Relaxed surfaces of Al2SiO5 (Pnnm)

Miller indices refer to the conventional cell with roughly a = 7.8 Å, b = 7.9 Å, c = 5.6 Å. A slab's termination, or an adsorbate's site, needn't be the most stable one. Unless it was free, the lattice is the bulk crystal's, which may come from another functional.

A (110) slab (16 Al, 40 O and 8 Si atoms), relaxed in r2SCAN:
64
Lattice="5.5579 0 0 0 11.093 0 0 0 26.5294" pbc="T T F"
O 1.322 0.348 7.109
O 4.236 0.348 7.109
O 0 9.141 7.737
Si 0 10.784 7.707
Al 2.779 0.891 7.829
O 2.779 2.525 8.571
Al 0 8.312 9.235
O 0 0.058 9.404
O 2.779 0.126 9.442
O 0 6.563 9.774
O 2.779 6.644 10.102
O 1.422 8.959 10.097
O 4.136 8.959 10.097
Si 2.779 2.617 10.158
O 2.779 4.282 10.503
Al 1.349 5.501 10.529
Al 4.209 5.501 10.529
Si 2.779 8.237 10.545
Al 1.416 10.997 10.552
Al 4.141 10.997 10.552
O 0 4.304 10.724
O 1.455 1.961 10.941
O 4.103 1.961 10.941
Al 0 2.713 11.698
O 0 10.626 11.793
O 2.779 10.7 11.806
O 2.779 8.179 12.159
O 1.323 5.976 12.386
O 4.235 5.976 12.386
O 0 3.775 13.221
Si 0 5.38 13.176
Al 2.779 9.69 13.249
O 0 1.548 13.308
Al 2.779 6.726 13.28
Si 0 11.036 13.353
O 1.323 10.439 14.144
O 4.235 10.439 14.144
O 2.779 8.237 14.37
O 2.779 5.715 14.723
O 0 5.79 14.737
Al 0 2.61 14.832
O 1.455 3.362 15.588
O 4.103 3.362 15.588
O 0 1.018 15.805
O 2.779 1.041 16.026
Al 1.416 5.419 15.978
Al 4.141 5.419 15.978
Si 2.779 8.179 15.984
Al 1.349 10.915 16.001
Al 4.209 10.915 16.001
Si 2.779 2.706 16.371
O 1.422 7.457 16.433
O 4.136 7.457 16.433
O 2.779 9.771 16.427
O 0 9.853 16.755
O 2.779 5.196 17.087
O 0 5.265 17.125
Al 0 8.104 17.295
O 2.779 2.797 17.958
Al 2.779 4.432 18.7
Si 0 5.632 18.822
O 0 7.275 18.792
O 1.322 4.975 19.42
O 4.236 4.975 19.42

A (101) slab (24 Al, 60 O and 12 Si atoms), relaxed in r2SCAN:
96
Lattice="7.8965 0 0 0 9.5703 0 0 0 27.2172" pbc="T T F"
O 5.093 2.52 6.893
O 6.752 7.305 6.893
O 6.961 4.529 7.147
O 4.884 9.314 7.147
Al 4.315 1.242 7.799
Si 6.09 3.361 7.806
Al 7.53 6.027 7.799
Si 5.755 8.147 7.806
O 7.25 2.28 8.386
O 4.595 7.065 8.386
O 2.881 2.102 8.547
O 1.068 6.887 8.547
Al 1.138 2.477 8.713
Al 2.81 7.262 8.713
O 5.111 3.922 9.093
O 1.147 4.144 9.119
O 6.734 8.707 9.093
O 2.801 8.929 9.119
O 5.099 1.286 9.421
O 6.746 6.071 9.421
Al 6.817 0.859 9.636
Al 5.028 5.644 9.636
O 0.794 1.053 9.702
O 3.154 5.838 9.702
Al 4.044 2.535 10.115
Al 7.801 7.321 10.115
Si 1.968 0.081 10.268
Si 1.98 4.866 10.268
O 2.911 3.727 11.006
O 1.037 8.512 11.006
O 2.932 0.963 11.22
O 1.016 5.748 11.22
O 6.823 0.78 11.474
O 5.021 5.565 11.474
O 5.066 2.816 11.69
O 6.779 7.601 11.69
Si 5.917 1.667 12.493
Al 3.967 4.1 12.529
Si 5.928 6.452 12.493
Al 7.877 8.885 12.529
Al 2.863 0.941 13.026
Al 1.085 5.726 13.026
O 1.084 0.6 13.239
O 4.743 0.779 13.167
O 2.864 5.385 13.239
O 7.102 5.565 13.167
O 6.857 2.338 13.649
O 2.908 2.673 13.568
O 4.988 7.123 13.649
O 1.04 7.458 13.568
O 0.795 4.231 14.05
O 5.032 4.411 13.978
O 3.153 9.017 14.05
O 6.813 9.196 13.978
Al 6.811 4.07 14.191
Al 5.033 8.855 14.191
Al 0.019 0.911 14.688
Si 1.969 3.344 14.725
Al 3.929 5.696 14.688
Si 1.979 8.129 14.725
O 1.118 2.195 15.527
O 2.83 6.98 15.527
O 2.875 4.23 15.743
O 1.073 9.016 15.743
O 6.88 4.048 15.997
O 4.965 8.833 15.997
O 6.859 1.284 16.211
O 4.986 6.069 16.211
Si 5.928 0.144 16.949
Si 5.917 4.93 16.949
Al 0.096 2.475 17.103
Al 3.852 7.261 17.103
O 4.742 3.958 17.515
O 7.103 8.743 17.515
Al 2.868 4.152 17.581
Al 1.08 8.937 17.581
O 1.151 3.725 17.796
O 2.797 8.51 17.796
O 5.095 0.867 18.098
O 1.163 1.089 18.124
O 6.75 5.652 18.098
O 2.786 5.874 18.124
Al 5.086 2.534 18.504
Al 6.759 7.319 18.504
O 6.829 2.908 18.67
O 5.016 7.694 18.67
O 3.301 2.731 18.831
O 0.647 7.516 18.831
Si 2.142 1.649 19.411
Al 0.367 3.769 19.419
Si 1.806 6.435 19.411
Al 3.582 8.554 19.419
O 3.013 0.482 20.07
O 0.935 5.267 20.07
O 1.144 2.491 20.324
O 2.804 7.276 20.324

A (211) slab (32 Al, 80 O and 16 Si atoms), relaxed in r2SCAN:
128
Lattice="9.6563 0 0 3.2584 11.972 0 0 0 26.6182" pbc="T T F"
O 8.273 2.224 6.93
O 3.367 1.916 7.14
Al 9.041 0.821 7.443
O 3.915 4.622 7.414
O 9.233 4.682 7.651
O 1.009 0.988 7.928
Si 3.414 3.218 8.041
Si 8.254 3.444 8.017
O 11.88 11.265 8.034
Al 2.763 0.562 8.088
O 7.256 11.334 8.165
O 6.76 3.81 8.414
Al 3.907 5.957 8.474
O 1.887 3.487 8.719
Al 10.562 4.967 8.724
O 2.156 6.247 8.764
O 4.157 7.699 8.757
O 4.592 10.371 8.994
O 9.468 10.185 9.308
Si 3.086 10.845 9.344
O 8.994 2.732 9.398
O 4.338 2.908 9.369
Al 5.363 8.903 9.407
Si 7.994 10.746 9.465
Al 1.032 1.951 9.572
O 2.583 1.103 9.789
Al 2.433 7.723 9.77
Al 5.879 3.762 9.912
O 7.026 9.414 9.874
O 4.883 5.419 9.964
O 12.028 9.505 10.027
O 9.785 5.18 10.319
O 9.559 0.098 10.425
O 10.368 7.777 10.408
Al 4.047 1.544 10.707
O 5.628 7.879 10.85
Al 10.274 9.653 10.793
O 7.997 11.829 10.751
O 7.235 4.285 10.991
Al 8.902 3.518 11.142
O 5.604 2.422 11.182
O 0.954 2.732 11.245
Si 4.831 6.517 11.18
Si 9.636 6.544 11.203
O 3.249 6.963 11.319
O 8.07 6.84 11.524
Al 7.327 8.496 11.514
O 10.574 11.2 11.733
O 8.759 9.484 11.838
Al 8.81 0.244 12.074
O 8.051 1.91 12.068
O 3.25 1.769 12.345
Si 6.504 2.215 12.51
O 5.568 5.961 12.502
O 10.534 6.409 12.548
Al 8.893 11.18 12.488
Si 1.69 2.167 12.616
Al 7.292 5.148 12.557
O 8.964 4.458 12.738
O 0.788 0.848 12.92
O 11.415 8.868 12.881
Al 2.499 7.272 13
O 6.514 8.643 13.147
O 5.768 0.948 13.24
O 7.207 11.237 13.378
O 6.46 3.542 13.471
Al 10.475 4.912 13.618
O 1.559 3.316 13.737
O 12.187 11.336 13.698
O 4.01 7.727 13.88
Si 11.284 10.017 14.002
Al 4.081 1.004 14.13
O 2.441 5.776 14.07
O 7.407 6.223 14.116
Al 5.682 7.036 14.061
Si 6.47 9.969 14.108
O 9.724 10.415 14.274
Al 4.164 11.94 14.545
O 4.923 10.274 14.55
O 4.215 2.7 14.78
O 2.401 0.984 14.885
Al 5.647 3.688 15.104
O 4.905 5.345 15.094
O 9.725 5.221 15.3
Si 3.338 5.64 15.416
Si 8.143 5.667 15.438
O 12.021 9.452 15.373
O 7.371 9.762 15.436
Al 4.072 8.666 15.476
O 5.739 7.9 15.627
Al 2.701 2.531 15.825
O 7.346 4.305 15.768
O 4.977 0.355 15.867
Al 8.927 10.64 15.911
O 0.157 0.114 16.193
O 2.606 4.407 16.21
O 3.19 7.004 16.3
O 0.947 2.679 16.591
O 5.949 2.77 16.744
O 8.091 6.765 16.654
Al 7.096 8.422 16.706
Al 10.541 4.461 16.848
O 10.391 11.082 16.829
Al 11.942 10.233 17.046
Si 4.98 1.438 17.153
Al 7.611 3.281 17.211
O 8.637 9.276 17.249
O 3.981 9.453 17.22
Si 9.889 1.34 17.274
O 3.506 2 17.31
O 8.382 1.813 17.624
O 8.817 4.485 17.861
O 10.818 5.937 17.854
Al 2.412 7.217 17.894
O 11.087 8.697 17.899
Al 9.067 6.227 18.144
O 6.214 8.374 18.204
O 5.718 0.85 18.453
Al 10.211 11.623 18.53
O 1.094 0.92 18.585
Si 4.72 8.74 18.601
Si 9.56 8.966 18.577
O 11.965 11.196 18.69
O 3.741 7.503 18.967
O 9.059 7.562 19.204
Al 3.933 11.363 19.175
O 9.608 10.269 19.478
O 4.701 9.96 19.688

A (212) slab (40 Al, 100 O and 20 Si atoms), relaxed in r2SCAN:
160
Lattice="9.5703 0 0 3.2277 16.4283 0 0 0 26.1228" pbc="T T F"
O 10.272 4.353 6.922
O 3.483 4.071 7.122
O 5.509 5.871 7.394
Al 1.984 3.397 7.621
O 8.266 6.061 7.686
O 8.973 16.282 7.729
Al 0.732 0.227 7.756
O 1.011 1.889 7.947
Si 4.657 4.68 8.021
O 11.937 16.165 7.983
Al 5.473 1.556 8.118
Si 9.424 5.036 8.085
O 5.402 15.884 8.098
O 5.696 3.38 8.283
O 3.791 1.548 8.488
Al 6.769 6.39 8.484
O 7.032 1.665 8.988
O 10.526 5.96 8.952
Al 8.814 15.168 9.019
O 8.875 3.754 9.069
O 10.437 11.782 9.116
Si 3.024 0.323 9.181
Si 7.954 0.365 9.256
O 3.581 11.572 9.286
O 1.953 3.635 9.399
Al 7.153 3.476 9.542
O 4.104 5.273 9.521
O 5.897 7.543 9.592
O 5.622 13.422 9.594
O 8.457 13.521 9.691
Al 0.687 2.449 9.777
O 6.732 5.183 9.816
Al 10.315 7.543 9.767
Al 2.138 10.767 9.809
O 7.326 15.695 9.84
O 10.299 15.615 9.99
Al 2.392 5.198 10.086
O 10.73 9.238 10.095
O 8.644 7.453 10.157
Si 4.74 12.236 10.177
O 9.059 1.051 10.25
Al 5.538 9.151 10.25
Si 9.541 12.397 10.272
O 2.123 0.939 10.402
O 5.792 10.937 10.395
O 2.185 6.953 10.615
O 3.851 9.063 10.618
Al 6.823 14.109 10.701
Al 5.496 5.989 10.802
O 8.861 11.145 11.126
O 7.198 2.937 11.296
O 6.935 9.173 11.324
O 10.439 13.302 11.309
O 9.985 2.912 11.542
Si 3.147 7.918 11.489
Si 7.924 7.9 11.507
O 11.581 11.075 11.574
Al 7.167 11.026 11.695
O 4.135 12.759 11.665
O 2.44 4.704 11.843
Al 10.318 15.12 11.779
Al 10.333 9.842 11.915
O 5.79 15.054 11.898
Al 8.729 1.604 12.046
O 5.185 4.58 12.019
O 4.297 6.851 11.957
O 6.807 12.762 11.959
O 7.045 6.698 12.141
Al 2.29 0.416 12.157
Al 11.977 12.728 12.202
O 8.618 14.986 12.239
O 7.447 0.356 12.414
Si 6.316 3.515 12.538
O 9.084 8.56 12.467
Si 1.573 3.525 12.556
O 11.856 14.575 12.574
O 0.566 0.34 12.748
O 2.227 8.533 12.666
O 2.504 2.214 12.803
Al 5.519 13.605 12.954
Al 3.938 5.43 13.169
O 3.726 0.392 13.32
O 5.664 2.267 13.375
O 7.172 4.459 13.548
O 7.23 10.502 13.457
Si 3.141 15.52 13.585
Si 7.884 15.51 13.566
O 8.353 2.251 13.709
O 9.944 10.475 13.656
O 0.84 4.049 13.884
Al 7.051 6.307 13.92
Al 3.94 2.191 13.966
O 11.983 12.337 13.982
Al 7.071 1.002 14.077
O 4.272 14.454 14.104
O 3.667 3.981 14.225
O 2.65 6.273 14.164
Al 8.695 9.193 14.208
O 5.16 12.184 14.166
Al 8.71 3.915 14.344
O 7.017 14.331 14.279
Al 2.291 8.009 14.427
O 5.322 6.276 14.458
O 7.447 7.96 14.549
Si 6.311 11.117 14.634
Si 11.103 11.135 14.615
O 9.042 16.122 14.581
O 8.589 5.733 14.813
O 2.522 9.862 14.799
O 11.83 16.098 14.827
O 10.167 7.889 14.997
Al 3.961 13.046 15.321
Al 2.634 4.926 15.422
O 5.607 9.972 15.505
O 7.272 12.082 15.508
O 4.107 1.667 15.721
O 3.666 8.098 15.728
O 6.741 1.555 15.872
Si 9.487 6.638 15.85
Si 4.718 6.799 15.946
Al 3.919 9.884 15.873
O 8.298 9.797 16.028
O 10.384 11.581 15.966
Al 7.066 13.837 16.037
O 8.729 3.419 16.133
Al 5.543 0.157 16.345
O 2.131 3.339 16.283
Al 7.319 8.268 16.313
O 2.726 13.852 16.307
O 10.571 5.514 16.431
Al 8.713 11.492 16.355
O 3.836 5.613 16.529
O 3.561 11.492 16.531
O 5.354 13.762 16.601
Al 11.874 15.559 16.581
O 7.505 15.4 16.723
O 5.877 7.463 16.837
Si 7.847 2.242 16.866
Si 3.205 2.283 16.942
O 8.591 7.252 17.006
O 8.768 0.941 17.135
Al 10.213 3.867 17.104
O 10.153 15.281 17.054
O 8.502 13.075 17.171
O 2.438 1.058 17.635
Al 2.688 12.645 17.638
O 3.762 15.654 17.84
Al 0.757 1.051 18.005
O 4.055 3.151 18.024
Si 9.604 13.998 18.038
O 7.091 2.87 18.14
Si 4.801 14.355 18.101
O 5.219 0.718 18.176
Al 5.497 2.38 18.367
O 10.055 2.753 18.393
O 10.762 12.974 18.437
Al 7.474 15.638 18.502
O 3.949 13.164 18.728
O 5.975 14.964 19
O 8.756 14.682 19.201

A (111) slab (24 Al, 60 O and 12 Si atoms), relaxed in r2SCAN:
96
Lattice="9.5703 0 0 3.2277 9.1009 0 0 0 25.6258" pbc="T T F"
O 8.954 7.87 7.274
Al 3.964 8.181 7.387
O 5.408 7.346 7.525
O 11.931 7.692 7.505
O 10.468 3.242 7.623
O 3.597 3.021 7.707
O 1.073 0.63 7.984
Al 5.475 0.32 8.08
Al 2.184 2.097 8.062
O 3.751 0.259 8.338
Al 8.827 6.488 8.277
O 5.665 4.661 8.449
O 8.461 4.744 8.565
O 5.733 2.03 8.693
Si 4.752 3.397 8.755
Si 6.249 7.978 8.767
Si 9.549 3.526 8.884
Si 11.195 7.984 8.909
O 7.008 0.174 8.985
O 7.344 6.84 9.201
O 10.314 6.661 9.321
O 8.87 2.114 9.42
Al 6.855 5.08 9.694
O 2.048 1.951 9.834
Al 0.772 0.709 9.897
Al 7.162 1.85 9.917
O 12.307 8.399 10.029
O 10.423 4.139 10.127
O 5.355 8.281 10.114
O 4.142 3.572 10.316
O 6.825 3.475 10.573
Al 2.414 3.385 10.851
Al 10.312 5.797 10.967
O 5.808 5.707 11.066
O 8.597 5.598 11.364
O 7.206 0.916 11.489
O 2.285 5.09 11.616
O 0.425 0.838 11.709
Al 5.533 4.029 11.745
Al 5.524 7.374 11.728
Al 11.949 8.567 11.897
O 10.669 7.268 11.958
O 3.806 7.173 12.293
O 2.425 2.55 12.458
O 5.184 2.36 12.566
O 5.771 8.996 12.716
Si 1.585 1.206 12.836
Si 6.303 1.192 12.816
Si 7.872 5.748 12.79
Si 3.155 5.762 12.809
O 6.914 7.06 12.91
O 4.273 4.595 13.06
O 7.032 4.405 13.168
O 8.879 8.883 13.333
Al 10.306 7.489 13.729
O 11.586 8.788 13.668
Al 3.924 2.926 13.881
O 9.033 6.116 13.917
Al 7.161 8.681 13.897
O 7.172 1.864 14.01
O 2.251 6.038 14.137
O 0.861 1.357 14.261
O 3.649 1.248 14.56
Al 8.716 1.158 14.659
Al 7.043 3.569 14.775
O 2.632 3.48 15.053
O 5.316 3.383 15.31
O 8.605 2.816 15.499
O 7.33 7.774 15.512
O 9.948 7.656 15.597
Al 2.296 5.105 15.709
Al 8.685 6.246 15.729
O 7.41 5.003 15.792
Al 2.603 1.874 15.932
O 10.158 4.841 16.205
O 8.714 0.293 16.305
O 2.113 0.115 16.424
O 2.45 6.781 16.641
Si 9.479 3.428 16.742
Si 11.061 8.071 16.717
Si 4.705 3.557 16.871
O 3.724 4.925 16.933
Si 6.437 8.078 16.859
O 0.996 2.211 17.061
O 3.793 2.293 17.177
Al 0.631 0.466 17.349
O 5.707 6.696 17.288
Al 3.982 6.635 17.545
Al 7.274 4.858 17.564
O 8.385 6.324 17.642
O 5.86 3.933 17.919
O 8.559 3.713 18.003
O 10.324 8.363 18.121
O 7.277 8.709 18.101
Al 8.721 7.874 18.239
O 3.731 8.186 18.352

A (121) slab (32 Al, 80 O and 16 Si atoms), relaxed in r2SCAN:
128
Lattice="9.5703 0 0 -3.1149 12.0101 0 0 0 25.2425" pbc="T T F"
O -0.071 2.601 6.787
O 2.669 11.369 6.88
O -2.117 11.829 6.852
O 5.508 2.137 7.197
O -1.177 8.867 7.171
O 5.477 9.711 7.171
Al -2.326 10.128 7.274
Si 0.111 1.089 7.384
O 5.456 5.237 7.401
O 2.437 5.6 7.364
O -0.11 5.794 7.424
Al 4.258 11.023 7.516
O 8.196 0.534 7.574
Al -0.453 4.09 7.597
Al 4.017 6.081 7.567
Si 5.159 0.619 7.657
O 3.663 0.483 8.208
Al -0.771 7.485 8.158
O 7.454 4.022 8.403
O 4.263 7.472 8.53
Al 6.464 2.504 8.611
Si 1.388 5.684 8.605
O 7.245 6.801 8.633
Si 6.473 5.419 8.653
O 0.858 1.39 8.843
Al 5.359 8.895 8.869
O 6.185 0.727 9.041
O 0.76 4.156 8.968
O 0.775 7.112 9.139
O 4.002 10.163 9.104
O 6.838 10.018 9.18
Al 2.386 0.644 9.307
O -0.739 8.6 9.921
O 2.604 5.712 9.971
O 5.649 5.33 10.061
Al 0.775 2.832 10.162
O 5.752 2.725 10.252
Al 3.823 7.114 10.298
Si -1.591 9.886 10.34
O -0.717 11.266 10.401
O 2.373 1.977 10.525
O 2.515 8.507 10.488
Si 3.147 10.004 10.463
O 8.682 2.396 10.551
O 5.231 8.276 10.606
Al 5.676 0.972 10.717
O 2.041 11.169 10.681
Al 0.757 8.061 10.757
Al 5.553 4.141 11.376
O 1.134 3.814 11.64
O 4.113 10.242 11.735
O 3.818 3.781 11.829
Al 2.29 5.216 11.781
O -2.252 9.67 11.824
O 7.069 0.866 11.918
O 4.262 1.085 11.864
Si 3.147 2.304 11.931
O 0.821 6.647 11.928
Si 7.975 2.256 11.964
O 3.642 6.545 12.045
O 0.491 9.404 12.007
Al 0.788 11.21 11.997
Al 5.59 9.247 12.096
O 6.955 3.447 12.38
O 5.73 5.31 12.863
Al 3.981 11.52 13.146
O -0.527 2.213 13.198
Al -0.788 9.558 13.246
O -0.491 11.364 13.236
O 2.293 2.111 13.314
Si -0.032 6.453 13.312
Si 4.71 6.501 13.278
O 5.617 7.891 13.325
O -0.703 4.977 13.413
O -1.147 7.673 13.379
O 2.252 11.098 13.419
Al 0.825 3.541 13.462
O 5.457 10.525 13.507
O 1.98 4.943 13.603
Al 7.132 4.616 13.867
Al 2.358 0.696 14.485
Al 7.009 7.785 14.526
O 7.454 0.481 14.637
O -2.041 9.598 14.562
O 4.003 6.362 14.692
O 0.741 6.781 14.718
O 0.6 0.25 14.755
O 0.717 9.502 14.842
Si 6.423 10.763 14.78
Al 8.862 1.643 14.944
Si 1.591 10.881 14.902
O 6.933 6.032 14.99
Al 2.339 5.925 15.08
O 7.036 3.428 15.181
O 3.854 0.157 15.321
O 0.511 3.046 15.272
Al 0.729 8.113 15.936
O 2.34 1.645 16.104
O 5.569 10.604 16.139
O 2.733 10.749 16.062
O 6.5 8.03 16.202
O 2.355 4.601 16.275
O 2.256 7.367 16.399
Al 4.212 11.872 16.373
O 5.441 1.957 16.609
Si 1.727 3.073 16.637
Si 6.213 3.338 16.589
Al 6.221 6.253 16.632
O 8.422 1.286 16.713
O 5.231 4.735 16.839
O -0.548 8.274 17.035
Al 3.886 1.273 17.084
Al 3.568 4.668 17.646
Si -2.044 8.139 17.585
Al 8.668 2.677 17.676
O 4.489 8.223 17.669
Al 5.312 9.745 17.727
O 3.225 2.963 17.819
O 7.229 3.52 17.842
O 0.678 3.157 17.878
Si 3.004 7.669 17.858
O 7.177 6.621 18.046
Al 2.326 10.639 17.969
O 4.093 11.057 18.071
O 1.177 11.901 18.071
O 2.117 8.938 18.391
O 6.901 9.398 18.362
O 3.186 6.156 18.455
